Relaxed structures from a DFT study of an O vacancy in a stack of monoclinic HfO2(010) between Pt(111) electrodes

They can include metastable forms and reference structures, such as a clean host or a free molecule. Learned potentials proposed many of the starting structures, and made any amorphous part.

A periodic cell (Hf56O111Pt80, net moment 1 μB), relaxed in r2SCAN:
247
Lattice="10.9768 0 0 3.1423 9.7328 0 -0.1696 0.1661 30.4492" pbc="T T T"
Pt 11.872 4.743 0.009
Pt 6.673 9.638 0.007
Pt 9.356 9.601 0.032
Pt 7.573 2.171 0.063
Pt 10.311 2.298 0.062
Pt 9.074 4.781 0.066
Pt 5.172 7.13 0.104
Pt 10.588 7.226 0.056
Pt 12.017 9.554 0.051
Pt 3.818 9.652 0.122
Pt 2.371 7.167 0.195
Pt 3.481 1.458 2.249
Pt 2.192 3.901 2.239
Pt 4.938 3.856 2.236
Pt 0.74 1.504 2.327
Pt 7.699 3.857 2.329
Pt 3.713 6.289 2.316
Pt 6.46 6.293 2.277
Pt 5.165 8.792 2.316
Pt 6.183 1.434 2.371
Pt 8.959 1.444 2.442
Pt 10.437 3.902 2.354
Pt 9.184 6.317 2.37
Pt 11.922 6.342 2.413
Pt 7.916 8.739 2.364
Pt 13.392 8.767 2.444
Pt 10.643 8.774 2.461
Pt 3.566 3.017 4.503
Pt 5.058 5.447 4.539
Pt 2.1 0.594 4.611
Pt 4.836 0.58 4.641
Pt 6.321 3.001 4.583
Pt 11.807 3.03 4.622
Pt 2.328 5.458 4.603
Pt 7.807 5.47 4.589
Pt 6.516 7.89 4.575
Pt 10.341 0.6 4.716
Pt 9.071 3.041 4.686
Pt 10.551 5.469 4.692
Pt 3.786 7.892 4.658
Pt 9.289 7.906 4.669
Pt 12.043 7.904 4.732
Pt 7.605 0.605 4.761
Pt 4.927 2.149 6.836
Pt 3.68 4.618 6.789
Pt 6.476 4.621 6.778
Pt 5.173 7.053 6.843
Pt 2.199 2.148 6.879
Pt 11.907 4.619 6.914
Pt 7.958 7.027 6.879
Pt 6.605 9.411 6.91
Pt 7.743 2.214 6.992
Pt 10.438 2.171 7
Pt 9.188 4.611 6.98
Pt 2.446 7.048 7.022
Pt 10.659 7.064 6.992
Pt 3.86 9.456 6.962
Pt 9.351 9.476 7.004
Pt 12.111 9.475 7.082
Pt 5.111 3.829 8.966
Pt 3.531 1.228 9.132
Pt 6.346 1.419 9.145
Pt 2.369 3.814 9.066
Pt 6.529 6.204 9.089
Pt 0.715 1.221 9.198
Pt 3.804 6.272 9.244
Pt 7.893 3.917 9.348
Pt 12.046 6.228 9.306
Pt 7.917 8.483 9.271
Pt 10.704 8.656 9.323
Pt 10.583 3.809 9.409
Pt 5.178 8.588 9.405
Pt 9.371 6.21 9.525
Pt 13.44 8.614 9.53
Pt 9.03 1.36 9.578
O 6.328 1.807 11.114
O 2.43 3.692 11.092
O 3.57 0.951 11.16
O 0.866 1.255 11.236
O 4.367 5.99 11.219
O 7.525 4.379 11.418
O 7.757 8 11.435
O 10.284 8.861 11.408
Hf 11.534 3.125 11.725
Hf 6.346 6.154 11.794
Hf 12.335 8.84 11.927
Hf 5.32 0.286 11.975
Hf 7.926 2.536 12.186
Hf 9.568 6.996 12.2
Hf 5.238 9.684 12.216
Hf 3.49 4.658 12.477
O 11.662 7.161 12.741
O 9.961 2.496 12.863
O 5.479 4.808 13.085
O 3.028 9.018 13.206
O 8.528 0.481 13.339
O 5.434 7.769 13.282
O 3.776 0.132 13.388
O 1.46 4.108 13.381
O 7.768 6.454 13.39
O 6.186 1.604 13.477
O 10.067 5.426 13.476
O 3.836 3.009 13.623
O 9.248 8.579 13.648
O 1.421 1.312 13.664
O 2.984 6.108 13.754
O 7.749 3.508 13.94
Hf 10.391 1.073 14.332
Hf 11.946 5.869 14.379
Hf 5.698 3.393 14.534
Hf 7.277 8.244 14.485
Hf 3.847 7.61 14.791
Hf 6.995 0.291 14.923
Hf 2.3 2.688 14.925
Hf 8.557 5.092 14.886
O 11.198 2.551 15.533
O 12.752 7.467 15.475
O 6.523 4.963 15.629
O 8.173 9.749 15.685
O 8.887 0.82 15.894
O 5.745 8.114 15.909
O 3.412 9.363 15.938
O 1.837 4.489 15.994
O 10.48 5.699 15.976
O 8.116 6.885 16.01
O 6.543 2.019 16.088
O 4.212 3.239 16.068
O 4.162 6.225 16.339
O 2.622 1.29 16.38
O 8.897 3.781 16.44
O 10.438 8.611 16.413
Hf 10.921 3.867 17.045
Hf 6.183 6.336 17.043
Hf 12.476 8.769 17.002
Hf 4.643 1.417 17.087
Hf 9.677 7.015 17.414
Hf 8.091 2.245 17.506
Hf 3.372 4.672 17.466
Hf 4.928 9.506 17.46
O 10.117 2.336 18.151
O 5.384 4.854 18.2
O 11.617 7.286 18.203
O 6.98 9.623 18.192
O 1.474 4.074 18.517
O 7.842 6.662 18.541
O 3.03 8.95 18.484
O 8.502 0.428 18.598
O 6.169 1.644 18.592
O 3.826 2.877 18.63
O 10.098 5.282 18.611
O 5.37 7.725 18.602
O 3.012 6.037 18.947
O 1.49 1.123 18.962
O 7.737 3.602 18.976
Hf 10.444 0.992 19.636
Hf 5.71 3.471 19.648
Hf 11.99 5.873 19.639
Hf 7.231 8.31 19.703
Hf 7.028 0.337 20.122
Hf 2.297 2.66 20.072
Hf 8.568 5.118 20.107
Hf 3.828 7.535 20.072
O 11.257 2.511 20.747
O 8.161 9.81 20.718
O 6.546 4.989 20.759
O 12.799 7.406 20.755
O 8.896 0.833 21.109
O 4.203 3.249 21.124
O 10.462 5.708 21.118
O 5.746 8.114 21.118
O 1.83 4.462 21.171
O 8.112 6.92 21.215
O 3.412 9.339 21.178
O 6.539 2.036 21.259
O 2.664 1.281 21.538
O 8.906 3.725 21.521
O 4.184 6.172 21.529
O 10.444 8.619 21.518
Hf 10.899 3.887 22.215
Hf 12.479 8.779 22.236
Hf 4.651 1.458 22.268
Hf 6.187 6.333 22.26
Hf 3.349 4.647 22.646
Hf 8.082 2.225 22.73
Hf 9.658 7.134 22.693
Hf 4.946 9.523 22.678
O 10.098 2.373 23.349
O 5.342 4.83 23.362
O 11.67 7.261 23.355
O 7.018 9.638 23.353
O 3.804 2.858 23.718
O 1.444 4.073 23.703
O 10.074 5.309 23.704
O 7.747 6.599 23.735
O 5.375 7.724 23.727
O 3.035 8.926 23.677
O 8.5 0.424 23.768
O 6.177 1.628 23.841
O 7.681 3.682 24.013
O 1.514 1.133 24.142
O 2.989 6.02 24.097
O 9.418 8.406 24.314
Hf 10.437 0.985 24.812
Hf 5.687 3.454 24.819
Hf 11.966 5.855 24.796
Hf 7.355 8.363 24.886
Hf 8.52 5.171 25.184
Hf 3.879 7.481 25.212
Hf 2.31 2.692 25.292
Hf 7.05 0.225 25.466
O 6.558 4.976 25.867
O 11.29 2.43 25.969
O 12.858 7.204 26.125
O 8.18 9.83 26.05
O 8.931 0.718 26.216
O 4.203 3.137 26.212
O 10.358 5.693 26.178
O 5.753 8.127 26.188
O 8.92 3.55 26.319
O 3.419 9.227 26.251
O 1.751 4.432 26.364
O 4.246 6.038 26.649
O 8.082 6.905 26.581
O 6.557 2.033 26.702
O 2.613 1.339 26.769
O 10.586 8.536 27.075
Hf 10.699 3.805 27.336
Hf 6.204 6.312 27.438
Hf 4.566 1.531 27.472
Hf 12.661 8.979 27.517
Hf 2.62 5.633 27.826
Hf 4.996 9.44 27.754
Hf 9.788 6.834 27.942
Hf 7.772 3.172 27.999
O 6.32 4.565 28.394
O 8.945 4.96 28.366
O 11.494 5.454 28.375
O 6.909 9.622 28.439
O 9.707 2.488 28.493
O 5.037 7.544 28.55
O 2.228 7.394 28.614
O 3.231 9.886 28.577
Pt 4.71 2.387 30.104
Pt 3.404 4.782 30.196
Pt 1.972 2.467 30.295
Pt 6.082 4.751 30.445
Pt 7.745 7.343 30.355

A periodic cell (Hf56O111Pt80), relaxed in r2SCAN:
247
Lattice="10.9768 0 0 3.1423 9.7328 0 -0.1696 0.1661 30.4492" pbc="T T T"
Pt 7.543 2.25 0.032
Pt 6.233 4.645 0.014
Pt 10.564 7.282 0.047
Pt 9.33 9.663 0.024
Pt 10.28 2.362 0.057
Pt 9.07 4.835 0.053
Pt 2.37 7.244 0.116
Pt 5.155 7.182 0.093
Pt 11.993 9.643 0.082
Pt 3.855 9.721 0.199
Pt 3.455 1.477 2.243
Pt 2.166 3.948 2.233
Pt 4.897 3.893 2.227
Pt 7.669 3.892 2.331
Pt 10.411 3.927 2.341
Pt 3.667 6.34 2.281
Pt 6.427 6.325 2.276
Pt 0.717 1.541 2.382
Pt 6.157 1.475 2.355
Pt 9.155 6.343 2.363
Pt 11.89 6.385 2.383
Pt 5.142 8.811 2.35
Pt 7.891 8.768 2.358
Pt 13.358 8.807 2.443
Pt 8.925 1.487 2.458
Pt 10.607 8.81 2.464
Pt 3.532 3.039 4.495
Pt 5.021 5.472 4.523
Pt 2.069 0.618 4.634
Pt 4.805 0.602 4.627
Pt 6.288 3.026 4.573
Pt 11.775 3.058 4.636
Pt 2.296 5.482 4.578
Pt 7.776 5.492 4.589
Pt 6.487 7.908 4.579
Pt 10.304 0.619 4.739
Pt 9.043 3.068 4.697
Pt 10.523 5.492 4.68
Pt 3.752 7.912 4.663
Pt 9.255 7.923 4.669
Pt 12.008 7.925 4.721
Pt 7.57 0.63 4.763
Pt 4.902 2.166 6.825
Pt 3.655 4.635 6.777
Pt 6.449 4.635 6.773
Pt 5.147 7.061 6.844
Pt 2.175 2.164 6.886
Pt 11.882 4.639 6.908
Pt 7.931 7.042 6.875
Pt 6.577 9.425 6.904
Pt 7.717 2.231 6.996
Pt 10.412 2.184 7.017
Pt 9.166 4.631 6.975
Pt 2.419 7.061 7.013
Pt 10.633 7.082 6.986
Pt 3.834 9.465 6.977
Pt 9.327 9.496 6.996
Pt 12.085 9.488 7.087
Pt 5.093 3.833 8.961
Pt 3.516 1.239 9.129
Pt 6.329 1.42 9.148
Pt 2.35 3.825 9.057
Pt 6.518 6.211 9.088
Pt 0.705 1.22 9.212
Pt 3.792 6.273 9.238
Pt 7.872 3.912 9.336
Pt 12.03 6.235 9.306
Pt 7.907 8.498 9.256
Pt 10.698 8.661 9.322
Pt 10.563 3.819 9.399
Pt 5.17 8.589 9.422
Pt 9.35 6.219 9.516
Pt 13.433 8.613 9.538
Pt 9.017 1.359 9.602
O 6.316 1.801 11.128
O 2.417 3.693 11.086
O 3.578 0.95 11.163
O 4.359 5.975 11.221
O 0.872 1.254 11.257
O 7.53 4.373 11.42
O 10.267 8.838 11.42
O 7.739 7.978 11.474
Hf 11.519 3.128 11.699
Hf 6.34 6.14 11.782
Hf 12.316 8.82 11.917
Hf 5.319 0.264 11.974
Hf 7.944 2.521 12.13
Hf 9.554 6.964 12.182
Hf 5.255 9.662 12.182
Hf 3.493 4.635 12.467
O 11.655 7.133 12.738
O 9.975 2.471 12.868
O 5.478 4.777 13.081
O 2.997 8.971 13.224
O 8.522 0.461 13.343
O 5.429 7.746 13.287
O 3.78 0.105 13.388
O 1.461 4.069 13.383
O 10.067 5.382 13.45
O 7.762 6.41 13.394
O 6.164 1.549 13.497
O 3.832 2.974 13.608
O 1.427 1.234 13.691
O 2.98 6.086 13.75
O 9.259 8.529 13.674
O 7.746 3.452 13.922
Hf 10.39 1.042 14.315
Hf 11.953 5.836 14.345
Hf 5.695 3.348 14.51
Hf 7.284 8.216 14.466
Hf 8.549 5.029 14.842
Hf 3.846 7.599 14.769
Hf 6.994 0.259 14.918
Hf 2.306 2.636 14.908
O 11.208 2.5 15.53
O 12.738 7.412 15.52
O 6.528 4.905 15.628
O 8.172 9.714 15.692
O 8.89 0.768 15.911
O 10.499 5.633 15.941
O 5.755 8.094 15.906
O 1.85 4.442 15.992
O 8.107 6.818 16.003
O 3.414 9.319 15.953
O 6.553 1.984 16.097
O 4.223 3.201 16.057
O 4.196 6.184 16.307
O 2.635 1.261 16.393
O 8.917 3.743 16.429
O 10.416 8.59 16.465
Hf 10.949 3.803 17.041
Hf 6.176 6.309 17
Hf 12.48 8.741 17.019
Hf 4.656 1.388 17.087
Hf 9.727 6.899 17.32
Hf 3.382 4.636 17.445
Hf 8.108 2.221 17.495
Hf 4.941 9.473 17.452
O 10.139 2.287 18.144
O 5.401 4.857 18.205
O 7.012 9.598 18.213
O 11.536 7.324 18.294
O 1.5 4.034 18.516
O 3.04 8.923 18.489
O 8.517 0.415 18.637
O 6.198 1.618 18.609
O 3.855 2.867 18.619
O 10.13 5.209 18.587
O 8.015 6.801 18.592
O 5.39 7.689 18.6
O 2.992 6.044 18.887
O 1.515 1.089 18.964
O 7.761 3.597 18.961
Hf 10.484 0.965 19.647
Hf 5.736 3.475 19.637
Hf 12.003 5.835 19.639
Hf 7.174 8.296 19.753
Hf 2.33 2.631 20.068
Hf 8.604 5.101 20.118
Hf 3.826 7.493 20.074
Hf 7.116 0.428 20.191
O 6.588 4.983 20.746
O 8.257 9.75 20.658
O 11.295 2.476 20.756
O 12.831 7.354 20.779
O 4.24 3.208 21.108
O 10.477 5.689 21.103
O 5.725 8.086 21.125
O 8.943 0.843 21.152
O 1.857 4.431 21.162
O 8.12 6.918 21.229
O 3.425 9.306 21.179
O 6.587 2.051 21.283
O 2.713 1.229 21.509
O 8.937 3.699 21.52
O 4.228 6.096 21.475
O 10.484 8.598 21.465
Hf 10.921 3.855 22.228
Hf 4.68 1.442 22.282
Hf 6.202 6.308 22.284
Hf 12.507 8.752 22.252
Hf 3.382 4.614 22.64
Hf 9.681 7.127 22.696
Hf 4.96 9.514 22.696
Hf 8.133 2.219 22.79
O 11.68 7.248 23.343
O 7.053 9.605 23.32
O 10.134 2.358 23.382
O 5.373 4.806 23.375
O 3.838 2.817 23.701
O 1.481 4.029 23.697
O 10.088 5.292 23.679
O 7.765 6.585 23.743
O 5.383 7.71 23.706
O 3.056 8.922 23.68
O 8.535 0.398 23.808
O 6.212 1.62 23.829
O 7.713 3.689 24.021
O 3.018 6.022 24.009
O 1.549 1.118 24.157
O 9.45 8.391 24.309
Hf 5.722 3.421 24.835
Hf 12.009 5.811 24.773
Hf 10.467 0.941 24.884
Hf 7.385 8.354 24.885
Hf 8.563 5.176 25.198
Hf 3.85 7.49 25.218
Hf 2.332 2.692 25.315
Hf 7.09 0.185 25.51
O 6.621 4.902 25.933
O 11.32 2.42 26.007
O 12.919 7.065 26.046
O 8.198 9.832 26.028
O 4.228 3.12 26.195
O 10.392 5.697 26.164
O 5.772 8.112 26.156
O 8.942 0.767 26.269
O 8.978 3.551 26.306
O 3.424 9.238 26.282
O 1.772 4.426 26.395
O 4.282 6.024 26.605
O 8.105 6.907 26.565
O 6.567 2.04 26.685
O 2.646 1.34 26.778
O 10.582 8.614 27.122
Hf 10.722 3.804 27.376
Hf 6.202 6.325 27.418
Hf 4.585 1.524 27.48
Hf 5.036 9.415 27.713
Hf 2.571 5.846 27.756
Hf 9.844 6.879 27.918
Hf 7.749 3.243 27.953
Hf 12.578 9.517 27.982
O 8.992 4.95 28.348
O 9.645 2.376 28.438
O 6.319 4.62 28.431
O 11.5 5.522 28.357
O 6.942 9.586 28.411
O 4.982 7.526 28.524
O 13.102 7.655 28.489
O 0.28 0.348 28.639
Pt 4.68 2.455 30.08
Pt 3.384 4.885 30.156
Pt 1.969 2.562 30.347
Pt 11.696 4.983 30.441
Pt 7.724 7.384 30.355
Pt 6.491 9.867 30.435

A periodic cell (Hf56O111Pt80, net moment 0.9 μB), relaxed in r2SCAN:
247
Lattice="10.9768 0 0 3.1423 9.7328 0 -0.1696 0.1661 30.4492" pbc="T T T"
Pt 7.544 2.23 0.039
Pt 6.232 4.624 0.017
Pt 10.562 7.266 0.042
Pt 9.333 9.647 0.041
Pt 6.658 9.688 0.002
Pt 10.277 2.345 0.052
Pt 9.069 4.82 0.054
Pt 2.365 7.228 0.115
Pt 5.148 7.159 0.101
Pt 12 9.623 0.062
Pt 3.85 9.703 0.203
Pt 2.176 3.94 2.239
Pt 4.908 3.884 2.235
Pt 3.465 1.47 2.258
Pt 7.679 3.882 2.331
Pt 10.421 3.916 2.334
Pt 3.676 6.33 2.282
Pt 6.436 6.313 2.285
Pt 0.725 1.531 2.381
Pt 6.168 1.465 2.366
Pt 9.167 6.331 2.371
Pt 11.9 6.377 2.381
Pt 5.152 8.801 2.353
Pt 7.902 8.761 2.377
Pt 13.367 8.797 2.441
Pt 8.936 1.475 2.453
Pt 10.618 8.798 2.464
Pt 3.544 3.033 4.506
Pt 5.031 5.466 4.528
Pt 2.082 0.612 4.638
Pt 4.818 0.594 4.639
Pt 6.3 3.021 4.579
Pt 11.788 3.052 4.635
Pt 2.307 5.477 4.579
Pt 7.786 5.484 4.594
Pt 6.499 7.901 4.588
Pt 10.317 0.614 4.733
Pt 9.055 3.062 4.692
Pt 10.534 5.485 4.678
Pt 3.763 7.906 4.661
Pt 9.268 7.915 4.68
Pt 12.02 7.919 4.721
Pt 7.583 0.623 4.761
Pt 4.912 2.161 6.833
Pt 3.664 4.63 6.782
Pt 6.457 4.631 6.778
Pt 5.156 7.057 6.846
Pt 2.186 2.16 6.892
Pt 11.891 4.633 6.908
Pt 7.942 7.037 6.886
Pt 6.589 9.419 6.915
Pt 7.727 2.228 6.994
Pt 10.423 2.184 7.01
Pt 9.174 4.626 6.978
Pt 2.428 7.057 7.012
Pt 10.643 7.078 6.989
Pt 3.844 9.462 6.972
Pt 9.336 9.491 7.004
Pt 12.094 9.486 7.082
Pt 5.1 3.832 8.966
Pt 3.521 1.236 9.137
Pt 6.336 1.422 9.145
Pt 2.357 3.819 9.062
Pt 6.52 6.208 9.09
Pt 0.71 1.223 9.207
Pt 3.797 6.273 9.241
Pt 7.882 3.917 9.347
Pt 12.037 6.233 9.299
Pt 7.908 8.488 9.273
Pt 10.697 8.66 9.323
Pt 10.573 3.814 9.406
Pt 5.17 8.59 9.409
Pt 9.362 6.213 9.52
Pt 13.433 8.616 9.527
Pt 9.024 1.363 9.577
O 6.325 1.803 11.116
O 2.421 3.7 11.087
O 3.574 0.948 11.164
O 0.871 1.256 11.244
O 4.366 5.98 11.217
O 7.529 4.37 11.417
O 7.758 7.992 11.441
O 10.287 8.852 11.407
Hf 11.527 3.126 11.723
Hf 6.347 6.147 11.796
Hf 12.339 8.825 11.93
Hf 5.323 0.276 11.977
Hf 7.93 2.524 12.182
Hf 9.57 6.984 12.201
Hf 5.243 9.675 12.216
Hf 3.495 4.644 12.476
O 11.667 7.146 12.739
O 9.965 2.483 12.866
O 5.483 4.796 13.084
O 3.033 9.002 13.203
O 8.535 0.467 13.338
O 5.441 7.755 13.279
O 3.782 0.118 13.389
O 1.466 4.09 13.382
O 7.775 6.438 13.389
O 6.194 1.587 13.478
O 10.075 5.41 13.47
O 3.843 2.993 13.618
O 9.257 8.563 13.648
O 1.43 1.287 13.673
O 2.99 6.093 13.751
O 7.755 3.493 13.936
Hf 10.4 1.057 14.332
Hf 11.954 5.851 14.377
Hf 5.706 3.377 14.531
Hf 7.286 8.229 14.483
Hf 3.856 7.593 14.791
Hf 7.004 0.274 14.924
Hf 2.311 2.668 14.925
Hf 8.566 5.073 14.883
O 11.209 2.532 15.532
O 12.761 7.447 15.477
O 6.535 4.944 15.628
O 8.183 9.733 15.683
O 8.897 0.8 15.895
O 5.756 8.096 15.907
O 3.422 9.343 15.938
O 1.848 4.471 15.992
O 10.49 5.679 15.973
O 8.126 6.866 16.007
O 6.555 2.003 16.086
O 4.223 3.22 16.063
O 4.176 6.206 16.332
O 2.634 1.272 16.381
O 8.911 3.76 16.436
O 10.447 8.593 16.417
Hf 10.934 3.846 17.046
Hf 6.197 6.32 17.041
Hf 12.487 8.749 17.005
Hf 4.656 1.4 17.088
Hf 9.692 6.987 17.408
Hf 8.106 2.225 17.503
Hf 3.385 4.654 17.464
Hf 4.941 9.486 17.457
O 10.133 2.312 18.149
O 5.398 4.838 18.198
O 11.622 7.272 18.211
O 6.997 9.602 18.19
O 1.489 4.052 18.515
O 7.864 6.649 18.541
O 3.043 8.929 18.482
O 8.518 0.41 18.602
O 6.187 1.624 18.59
O 3.842 2.859 18.624
O 10.115 5.257 18.607
O 5.384 7.704 18.597
O 3.021 6.023 18.936
O 1.507 1.098 18.963
O 7.756 3.584 18.971
Hf 10.46 0.968 19.637
Hf 5.733 3.455 19.644
Hf 12.005 5.849 19.641
Hf 7.24 8.29 19.705
Hf 7.05 0.326 20.129
Hf 2.316 2.636 20.068
Hf 8.587 5.093 20.113
Hf 3.843 7.512 20.071
O 11.275 2.484 20.742
O 8.182 9.79 20.707
O 6.572 4.964 20.76
O 12.818 7.38 20.759
O 8.915 0.807 21.117
O 4.228 3.22 21.113
O 10.476 5.681 21.115
O 5.759 8.099 21.111
O 1.848 4.435 21.167
O 8.128 6.902 21.215
O 3.426 9.314 21.183
O 6.565 2.016 21.258
O 2.68 1.265 21.54
O 8.926 3.689 21.519
O 4.218 6.129 21.497
O 10.459 8.6 21.517
Hf 10.912 3.847 22.217
Hf 12.494 8.753 22.242
Hf 4.675 1.44 22.263
Hf 6.2 6.318 22.261
Hf 3.378 4.616 22.633
Hf 8.109 2.194 22.745
Hf 9.676 7.11 22.691
Hf 4.961 9.511 22.684
O 11.679 7.232 23.343
O 7.043 9.613 23.335
O 10.123 2.334 23.359
O 5.371 4.809 23.367
O 3.829 2.831 23.712
O 1.472 4.021 23.699
O 10.083 5.274 23.688
O 7.758 6.578 23.738
O 5.382 7.709 23.711
O 3.047 8.913 23.686
O 8.522 0.39 23.798
O 6.2 1.607 23.828
O 7.708 3.66 24.014
O 3.012 6.012 24.024
O 1.54 1.099 24.171
O 9.441 8.373 24.324
Hf 5.71 3.417 24.808
Hf 12.001 5.802 24.762
Hf 10.455 0.944 24.858
Hf 7.375 8.352 24.869
Hf 8.55 5.155 25.177
Hf 3.839 7.493 25.206
Hf 2.329 2.681 25.305
Hf 7.08 0.184 25.492
O 6.609 4.894 25.918
O 11.307 2.415 25.997
O 8.191 9.821 26.036
O 12.907 7.051 26.059
O 4.227 3.11 26.197
O 10.383 5.681 26.168
O 5.762 8.11 26.157
O 8.934 0.761 26.252
O 8.963 3.548 26.315
O 3.392 9.226 26.308
O 1.764 4.407 26.398
O 4.274 6.02 26.601
O 8.099 6.89 26.579
O 6.566 2.025 26.702
O 2.638 1.334 26.785
O 10.593 8.604 27.121
Hf 10.718 3.794 27.365
Hf 6.19 6.306 27.392
Hf 4.585 1.517 27.47
Hf 2.567 5.82 27.739
Hf 5.041 9.405 27.713
Hf 9.845 6.867 27.892
Hf 12.605 9.478 27.925
Hf 7.747 3.228 27.956
O 9.648 2.367 28.438
O 6.324 4.617 28.434
O 8.991 4.941 28.366
O 11.5 5.504 28.361
O 6.94 9.59 28.431
O 5.015 7.516 28.538
O 13.116 7.625 28.497
O 0.285 0.329 28.651
Pt 4.683 2.44 30.096
Pt 3.382 4.87 30.162
Pt 1.971 2.548 30.372
Pt 11.691 4.97 30.438
Pt 7.722 7.38 30.405
